Relaxed structures from a DFT study of CH3N adsorbed on Si/Ti-terminated C54-TiSi2(131) (axes a < b < c)

They can include metastable forms and reference structures, such as a clean host or a free molecule. Learned potentials proposed many of the starting structures, and made any amorphous part.

A slab (CH3NSi48Ti24), relaxed in rev-vdW-DF2 with the first 36 atoms held:
77
Lattice="11.2998 0 0 -0.3276 9.7828 0 0 0 22.5" pbc="T T F"
Ti 2.534 0.134 6.02
Si -0.004 1.211 6
Si 8.731 2.317 6.04
Ti 6.192 3.394 6.02
Si 3.653 4.472 6
Si 1.088 5.578 6.04
Ti 9.849 6.655 6.02
Si 7.311 7.733 6
Si 4.746 8.839 6.04
Si 6.667 0.95 6.576
Si 4.103 2.057 6.615
Ti 1.564 3.134 6.596
Si 10.325 4.211 6.576
Si 7.76 5.317 6.615
Ti 5.221 6.395 6.596
Si 2.682 7.472 6.576
Si 0.117 8.578 6.615
Ti 8.879 9.656 6.596
Si 4.083 0.167 8.302
Si 1.518 1.274 8.342
Ti 10.279 2.351 8.322
Si 7.74 3.428 8.302
Si 5.175 4.535 8.342
Ti 2.636 5.612 8.322
Si 0.098 6.689 8.302
Si 8.832 7.796 8.342
Ti 6.294 8.873 8.322
Si 8.189 1.013 8.918
Ti 5.651 2.09 8.898
Si 3.112 3.168 8.878
Si 0.547 4.274 8.918
Ti 9.308 5.351 8.898
Si 6.769 6.428 8.878
Si 4.204 7.535 8.918
Ti 1.666 8.612 8.898
Si 10.427 9.69 8.878
Si 0.506 2.388 10.627
Si 4.165 5.651 10.624
Si 7.835 8.907 10.614
Si 5.611 0.26 10.672
Ti 3.044 1.332 10.681
Si 9.255 3.519 10.678
Ti 6.697 4.594 10.683
Si 1.619 6.767 10.664
Ti 10.356 7.845 10.666
Ti 9.724 1.043 11.227
Si 7.226 2.16 11.181
Ti 2.076 4.288 11.219
Si 10.878 5.402 11.184
Ti 5.739 7.565 11.232
Si 3.24 8.668 11.176
Si 0.939 0.007 11.271
Si 4.604 3.268 11.266
Si 8.264 6.525 11.29
Si 0.637 7.798 12.807
Ti 7.176 0.302 12.872
Si 4.658 1.322 12.907
Ti 10.798 3.53 12.885
Si 8.34 4.545 12.913
Si 1.981 2.443 12.998
Si 5.675 5.709 12.95
Ti 3.136 6.851 12.965
Si 9.322 8.993 12.999
Si -0.009 1.053 13.53
Si 8.742 2.131 13.535
Ti 6.206 3.271 13.454
Si 3.599 4.323 13.484
Si 1.101 5.362 13.533
Ti 9.868 6.515 13.454
Si 7.328 7.586 13.506
Si 4.883 8.744 13.461
Ti 2.263 9.675 13.462
N 3.511 8.266 14.467
C 3.51 8.046 15.922
H 4.144 7.186 16.193
H 2.486 7.828 16.266
H 3.886 8.929 16.465

A slab (CH3NSi48Ti24), relaxed in rev-vdW-DF2 with the first 36 atoms held:
77
Lattice="11.2998 0 0 -0.3276 9.7828 0 0 0 22.5" pbc="T T F"
Ti 2.534 0.134 6.02
Si -0.004 1.211 6
Si 8.731 2.317 6.04
Ti 6.192 3.394 6.02
Si 3.653 4.472 6
Si 1.088 5.578 6.04
Ti 9.849 6.655 6.02
Si 7.311 7.733 6
Si 4.746 8.839 6.04
Si 6.667 0.95 6.576
Si 4.103 2.057 6.615
Ti 1.564 3.134 6.596
Si 10.325 4.211 6.576
Si 7.76 5.317 6.615
Ti 5.221 6.395 6.596
Si 2.682 7.472 6.576
Si 0.117 8.578 6.615
Ti 8.879 9.656 6.596
Si 4.083 0.167 8.302
Si 1.518 1.274 8.342
Ti 10.279 2.351 8.322
Si 7.74 3.428 8.302
Si 5.175 4.535 8.342
Ti 2.636 5.612 8.322
Si 0.098 6.689 8.302
Si 8.832 7.796 8.342
Ti 6.294 8.873 8.322
Si 8.189 1.013 8.918
Ti 5.651 2.09 8.898
Si 3.112 3.168 8.878
Si 0.547 4.274 8.918
Ti 9.308 5.351 8.898
Si 6.769 6.428 8.878
Si 4.204 7.535 8.918
Ti 1.666 8.612 8.898
Si 10.427 9.69 8.878
Si 0.512 2.389 10.631
Si 4.178 5.654 10.622
Si 7.827 8.918 10.617
Si 5.586 0.254 10.673
Ti 3.039 1.329 10.684
Si 9.252 3.521 10.677
Ti 6.707 4.587 10.7
Si 1.623 6.783 10.676
Ti 10.356 7.847 10.679
Si 7.201 2.132 11.155
Ti 2.096 4.309 11.204
Si 10.896 5.41 11.173
Ti 5.744 7.567 11.216
Si 3.24 8.669 11.19
Si 0.649 9.755 11.201
Ti 9.723 1.055 11.268
Si 4.598 3.267 11.288
Si 8.261 6.533 11.275
Ti 7.116 0.263 12.878
Si 4.669 1.288 12.913
Si 1.994 2.471 12.948
Ti 10.786 3.528 12.903
Si 8.338 4.554 12.902
Ti 3.141 6.797 12.889
Si 0.688 7.801 12.9
Si 5.624 5.735 12.979
Si 9.269 8.956 12.952
Ti 2.529 0.007 13.438
Ti 6.203 3.264 13.43
Ti 9.875 6.515 13.443
Si -0.018 0.946 13.52
Si 3.635 4.317 13.499
Si 1.092 5.356 13.508
Si 7.269 7.566 13.501
Si 4.741 8.636 13.527
Si 8.684 2.111 13.556
N 10.28 2.167 14.478
C 10.44 2.431 15.916
H 0.2 2.625 16.146
H 9.86 3.321 16.206
H 10.092 1.572 16.515

A slab (CH3NSi48Ti24), relaxed in rev-vdW-DF2 with the first 36 atoms held:
77
Lattice="11.2998 0 0 -0.3276 9.7828 0 0 0 22.5" pbc="T T F"
Ti 2.534 0.134 6.02
Si -0.004 1.211 6
Si 8.731 2.317 6.04
Ti 6.192 3.394 6.02
Si 3.653 4.472 6
Si 1.088 5.578 6.04
Ti 9.849 6.655 6.02
Si 7.311 7.733 6
Si 4.746 8.839 6.04
Si 6.667 0.95 6.576
Si 4.103 2.057 6.615
Ti 1.564 3.134 6.596
Si 10.325 4.211 6.576
Si 7.76 5.317 6.615
Ti 5.221 6.395 6.596
Si 2.682 7.472 6.576
Si 0.117 8.578 6.615
Ti 8.879 9.656 6.596
Si 4.083 0.167 8.302
Si 1.518 1.274 8.342
Ti 10.279 2.351 8.322
Si 7.74 3.428 8.302
Si 5.175 4.535 8.342
Ti 2.636 5.612 8.322
Si 0.098 6.689 8.302
Si 8.832 7.796 8.342
Ti 6.294 8.873 8.322
Si 8.189 1.013 8.918
Ti 5.651 2.09 8.898
Si 3.112 3.168 8.878
Si 0.547 4.274 8.918
Ti 9.308 5.351 8.898
Si 6.769 6.428 8.878
Si 4.204 7.535 8.918
Ti 1.666 8.612 8.898
Si 10.427 9.69 8.878
Si 0.507 2.39 10.627
Si 4.167 5.65 10.621
Si 7.831 8.905 10.615
Si 5.608 0.263 10.676
Ti 3.041 1.337 10.682
Si 9.256 3.518 10.676
Ti 6.698 4.591 10.681
Si 1.609 6.763 10.659
Ti 10.352 7.845 10.667
Ti 9.723 1.043 11.22
Si 7.226 2.158 11.181
Ti 2.076 4.29 11.222
Si 10.874 5.403 11.183
Ti 5.729 7.568 11.246
Si 3.233 8.665 11.156
Si 0.934 0.009 11.273
Si 4.606 3.267 11.272
Si 8.259 6.526 11.295
Si 0.637 7.794 12.807
Ti 7.18 0.306 12.876
Si 4.66 1.328 12.919
Ti 10.801 3.529 12.881
Si 8.344 4.538 12.904
Si 1.987 2.447 13.009
Si 5.682 5.7 12.954
Ti 3.132 6.841 12.958
Si 9.32 8.999 13.005
Ti 2.257 9.677 13.45
Si -0.015 1.051 13.528
Si 8.762 2.118 13.543
Ti 6.216 3.268 13.46
Si 3.607 4.319 13.489
Si 1.099 5.361 13.535
Ti 9.868 6.513 13.455
Si 7.342 7.583 13.513
Si 4.91 8.736 13.458
N 3.512 8.252 14.414
H 2.288 9.538 15.63
C 3.064 8.7 15.713
H 2.544 7.902 16.263
H 3.87 9.128 16.328
